Relaxed surfaces of Ti2S3Se3 (Pm)

Miller indices refer to the conventional cell with roughly a = 5.2 Å, b = 3.5 Å, c = 9.3 Å, beta = 97.4°. A slab's termination, or an adsorbate's site, needn't be the most stable one. Unless it was free, the lattice is the bulk crystal's, which may come from another functional.

A (10-1) slab (9 S, 9 Se and 6 Ti atoms), relaxed in r2SCAN with the first 8 atoms held:
24
Lattice="3.4855 0 0 0 10.0088 0 0 0 26.9223" pbc="T T F"
S 1.743 2.107 12.124
Se 1.743 5.581 12.293
Se 0 9.148 12.498
Ti 0 3.696 12.802
Ti 1.743 0.291 14.129
Se 1.743 4.816 14.464
S 0 8.583 14.605
S 0 1.89 14.798
Se 1.743 7.19 7.201
S 1.743 3.956 7.47
Se 0 1.164 7.745
Ti 0 5.441 8.188
Ti 1.743 2.244 9.407
Se 1.743 6.936 9.509
S 0 0.51 9.82
S 0 3.848 10.135
S 1.743 0.118 16.776
Se 0 7.029 17.192
Se 1.743 3.594 17.257
Ti 0 1.666 17.591
Ti 1.743 8.403 18.614
Se 1.743 2.585 19.33
S 0 6.722 19.365
S 0 9.851 19.428

A (101) slab (9 S, 9 Se and 6 Ti atoms), relaxed in r2SCAN with the first 8 atoms held:
24
Lattice="3.4855 0 0 0 11.2782 0 0 0 26.0983" pbc="T T F"
Se 1.743 8.041 11.587
S 0 5.221 11.808
Ti 1.743 3.804 12.805
Se 0 1.809 12.912
Se 1.743 9.471 13.389
Ti 0 7.468 13.453
S 1.743 6.048 14.437
S 0 3.293 14.512
Se 1.743 4.907 7.26
S 0 2.23 7.709
Se 0 10.317 8.476
Ti 1.743 1.02 8.833
Se 1.743 6.393 9.026
Ti 0 4.419 9.16
S 1.743 3.067 10.287
S 0 0.103 10.386
Se 1.743 0.016 15.912
S 0 8.16 15.974
Ti 1.743 6.748 17.059
Se 0 4.763 17.17
Ti 0 10.144 17.533
Se 1.743 0.798 18.094
S 1.743 8.87 18.569
S 0 6.246 18.768

A (100) slab (9 S, 9 Se and 6 Ti atoms), relaxed in r2SCAN with the first 8 atoms held:
24
Lattice="3.4855 0 0 0 9.3212 0 0 0 28.8596" pbc="T T F"
Se 0 1.708 12.476
S 0 5.249 13.043
Ti 1.743 3.533 13.287
Se 1.743 7.861 14.127
S 0 2.302 14.575
Ti 0 6.502 15.529
S 1.743 4.79 15.761
Se 1.743 8.316 16.384
Se 0 1.272 7.249
S 0 4.452 8.03
Ti 1.743 2.864 8.481
Se 1.743 7.046 8.853
S 0 1.327 9.435
Ti 0 5.736 10.317
S 1.743 4.015 10.707
Se 1.743 7.539 11.105
Se 0 2.432 17.61
S 0 5.987 18.091
Ti 1.743 4.238 18.422
Se 1.743 8.806 19.461
S 0 3.005 19.712
Ti 0 7.044 20.381
S 1.743 5.436 20.727
Se 1.743 8.504 21.759

A (10-3) slab (12 S, 12 Se and 8 Ti atoms), relaxed in r2SCAN with the first 16 atoms held:
32
Lattice="3.4855 0 0 0 16.958 0 0 0 27.9748" pbc="T T F"
S 1.743 2.808 11.53
S 0 15.449 11.591
Ti 1.743 0.178 12.165
Se 1.743 8.072 12.172
Ti 0 3.739 12.985
Se 0 12.759 12.985
S 0 1.123 13.618
Se 1.743 5.583 13.626
S 1.743 15.423 14.348
S 0 11.106 14.409
Se 1.743 3.729 14.99
Ti 1.743 12.793 14.982
Se 0 8.416 15.803
Ti 0 16.354 15.803
Se 1.743 1.24 16.443
S 0 13.737 16.436
Se 0 4.495 7.382
S 0 2.766 8.705
S 1.743 6.946 8.757
Ti 1.743 4.428 9.358
Se 0 0.137 10.163
Ti 0 7.725 10.217
Se 1.743 9.703 10.498
S 0 5.316 10.868
S 1.743 11.193 17.12
S 0 6.932 17.419
Ti 1.743 8.75 17.735
Se 1.743 16.313 17.778
Ti 0 12.043 18.652
S 0 9.507 19.207
Se 1.743 13.838 19.471
Se 1.743 11.828 20.603
